Relaxed structures: Pm-3m Pd3Sn(100) on Pnma BaH2(100)

2 cells of Pd3Sn(100) on 1 of BaH2(100), with [010] along [010]; the film is strained by +3.4% and −2.0% in the plane and −0.4% along its normal. The learned potential PET-MAD placed the film on the substrate, for up to three pairs of terminations. DFT then relaxed up to 6 Å on each side of the interface, with the rest of the substrate held and the rest of the film rigid, and the same atoms of each slab alone.

The interface (12 Ba, 24 H, 18 Pd and 6 Sn atoms), relaxed in r2SCAN+rVV10:
60
Lattice="4.1273 0 0 0 7.8268 0 0 0 44.8" pbc="T T F"
H 3.101 5.334 7.13
H 3.101 0.617 7.469
Ba 1.039 6.835 8.062
Ba 3.099 3.038 8.402
H 1.033 4.38 9.048
H 1.034 1.414 9.706
H 3.096 6.381 10.183
H 3.097 3.36 10.985
Ba 1.035 4.818 11.618
Ba 3.097 0.873 11.7
H 1.032 7.278 12.379
H 1.032 2.487 13.163
H 3.095 5.339 13.56
H 3.095 0.549 14.343
Ba 1.032 6.934 14.98
Ba 3.095 3.02 15.116
H 1.032 4.462 15.752
H 1.032 1.426 16.536
H 3.095 6.401 16.933
H 3.095 3.365 17.717
Ba 1.032 4.806 18.353
Ba 3.095 0.893 18.489
H 1.032 7.278 19.126
H 1.032 2.487 19.909
H 3.095 5.339 20.306
H 3.095 0.549 21.09
Ba 1.031 6.921 21.729
Ba 3.094 3.024 21.864
H 1.03 4.455 22.471
H 1.03 1.405 23.306
H 3.091 6.367 23.681
H 3.093 3.35 24.436
Ba 1.026 4.791 25.135
Ba 3.094 0.855 25.187
H 1.032 7.274 25.954
H 2.851 3.259 27.443
Pd 3.088 5.12 27.744
Pd 1.012 7.146 27.688
Pd 1.032 3.19 27.873
Pd 3.084 1.326 28.006
Sn 1.021 5.235 29.716
Sn 1.017 1.189 29.794
Pd 3.098 3.319 29.834
Pd 3.085 7.063 29.75
Pd 3.084 1.259 31.731
Pd 1.025 3.222 31.727
Pd 3.084 5.191 31.797
Pd 1.02 7.123 31.75
Sn 1.022 1.263 33.705
Pd 3.084 3.221 33.741
Sn 1.022 5.177 33.705
Pd 3.084 7.134 33.741
Pd 3.088 1.266 35.726
Pd 1.023 3.222 35.712
Pd 3.088 5.179 35.726
Pd 1.023 7.135 35.712
Sn 1.023 1.266 37.636
Sn 1.023 5.179 37.636
Pd 3.089 3.222 37.668
Pd 3.089 7.136 37.668

The slab of Pnma BaH2(100) alone (12 Ba and 24 H atoms), relaxed in r2SCAN+rVV10:
36
Lattice="4.1273 0 0 0 7.8268 0 0 0 33.6" pbc="T T F"
H 3.101 5.334 7.189
H 3.101 0.617 7.528
Ba 1.039 6.835 8.121
Ba 3.099 3.038 8.461
H 1.033 4.38 9.106
H 1.034 1.414 9.764
H 3.096 6.381 10.241
H 3.097 3.36 11.043
Ba 1.035 4.818 11.677
Ba 3.097 0.873 11.759
H 1.032 7.278 12.438
H 1.032 2.487 13.221
H 3.095 5.339 13.619
H 3.095 0.549 14.402
Ba 1.032 6.934 15.039
Ba 3.095 3.02 15.174
H 1.032 4.462 15.811
H 1.032 1.426 16.594
H 3.095 6.401 16.992
H 3.095 3.365 17.775
Ba 1.032 4.806 18.412
Ba 3.095 0.893 18.547
H 1.032 7.278 19.184
H 1.032 2.487 19.968
H 3.095 5.339 20.365
H 3.095 0.549 21.148
Ba 1.031 6.957 21.807
Ba 3.096 3.017 21.9
H 1.033 4.477 22.538
H 1.031 1.446 23.36
H 3.098 6.401 23.806
H 3.1 3.442 24.472
Ba 1.036 4.775 25.104
Ba 3.102 0.988 25.448
H 1.038 7.187 26.078
H 1.038 2.487 26.374

The strained slab of Pm-3m Pd3Sn(100) alone (18 Pd and 6 Sn atoms), relaxed in r2SCAN+rVV10:
24
Lattice="4.1273 0 0 0 7.8268 0 0 0 23.04" pbc="T T F"
Pd 3.078 1.235 6.645
Pd 3.078 5.147 6.645
Pd 1.014 3.191 6.661
Pd 1.015 7.105 6.66
Sn 1.014 1.234 8.47
Sn 1.014 5.148 8.47
Pd 3.078 3.191 8.56
Pd 3.078 7.104 8.559
Pd 3.08 1.234 10.514
Pd 1.016 3.191 10.508
Pd 3.08 5.148 10.514
Pd 1.016 7.104 10.507
Sn 1.016 1.234 12.442
Sn 1.016 5.147 12.442
Pd 3.079 3.191 12.479
Pd 3.079 7.105 12.479
Pd 1.017 3.192 14.449
Pd 1.017 7.106 14.449
Pd 3.083 1.236 14.463
Pd 3.083 5.149 14.463
Sn 1.017 1.236 16.373
Pd 3.083 3.193 16.405
Sn 1.017 5.149 16.373
Pd 3.083 7.106 16.405

The interface (12 Ba, 24 H, 18 Pd and 6 Sn atoms), relaxed in r2SCAN+rVV10:
60
Lattice="4.1273 0 0 0 7.8268 0 0 0 44.8" pbc="T T F"
H 3.101 5.334 6.951
H 3.101 0.617 7.29
Ba 1.039 6.835 7.883
Ba 3.099 3.038 8.223
H 1.033 4.38 8.869
H 1.034 1.414 9.527
H 3.096 6.381 10.004
H 3.097 3.36 10.806
Ba 1.035 4.818 11.439
Ba 3.097 0.873 11.521
H 1.032 7.278 12.2
H 1.032 2.487 12.983
H 3.095 5.339 13.381
H 3.095 0.549 14.164
Ba 1.032 6.934 14.801
Ba 3.095 3.02 14.936
H 1.032 4.462 15.573
H 1.032 1.426 16.357
H 3.095 6.401 16.754
H 3.095 3.365 17.538
Ba 1.032 4.806 18.174
Ba 3.095 0.893 18.31
H 1.032 7.278 18.947
H 1.032 2.487 19.73
H 3.095 5.339 20.127
H 3.095 0.549 20.911
Ba 1.033 6.935 21.549
Ba 3.097 3.025 21.665
H 1.034 4.469 22.275
H 1.036 1.395 23.142
H 3.099 6.433 23.565
H 3.1 3.409 24.218
Ba 1.037 4.783 24.94
Ba 3.102 0.953 25.062
H 1.041 7.172 26.144
H 1.04 2.444 26.195
Pd 1.043 6.828 27.836
Pd 1.043 2.789 27.867
Sn 3.106 4.802 28.084
Sn 3.107 0.889 28.325
Pd 1.043 4.81 29.904
Pd 3.107 2.898 30.049
Pd 3.107 6.711 30.043
Pd 1.043 0.889 30.073
Pd 1.044 2.889 31.958
Pd 1.044 6.722 31.96
Sn 3.107 0.891 32.076
Sn 3.107 4.806 32.069
Pd 1.042 0.892 33.977
Pd 3.108 2.849 33.977
Pd 1.042 4.806 33.977
Pd 3.108 6.763 33.977
Pd 1.045 2.849 35.923
Pd 1.045 6.763 35.923
Sn 3.106 0.892 35.998
Sn 3.106 4.806 35.998
Pd 1.044 0.893 37.842
Pd 3.108 2.847 37.818
Pd 1.044 4.806 37.842
Pd 3.108 6.761 37.818

The strained slab of Pm-3m Pd3Sn(100) alone (18 Pd and 6 Sn atoms), relaxed in r2SCAN+rVV10:
24
Lattice="4.1273 0 0 0 7.8268 0 0 0 23.04" pbc="T T F"
Pd 1.046 2.852 6.614
Pd 1.044 6.758 6.614
Sn 3.109 0.891 6.716
Sn 3.109 4.805 6.716
Pd 1.045 0.891 8.578
Pd 3.109 2.848 8.616
Pd 1.045 4.805 8.584
Pd 3.109 6.761 8.616
Pd 1.046 2.846 10.526
Pd 1.046 6.763 10.526
Sn 3.109 0.892 10.652
Sn 3.109 4.805 10.652
Pd 1.045 0.891 12.544
Pd 3.111 2.849 12.544
Pd 1.045 4.805 12.544
Pd 3.111 6.762 12.544
Pd 1.047 2.849 14.49
Pd 1.047 6.762 14.49
Sn 3.109 0.892 14.565
Sn 3.109 4.805 14.565
Pd 1.046 0.892 16.409
Pd 3.111 2.847 16.385
Pd 1.046 4.806 16.409
Pd 3.111 6.76 16.385
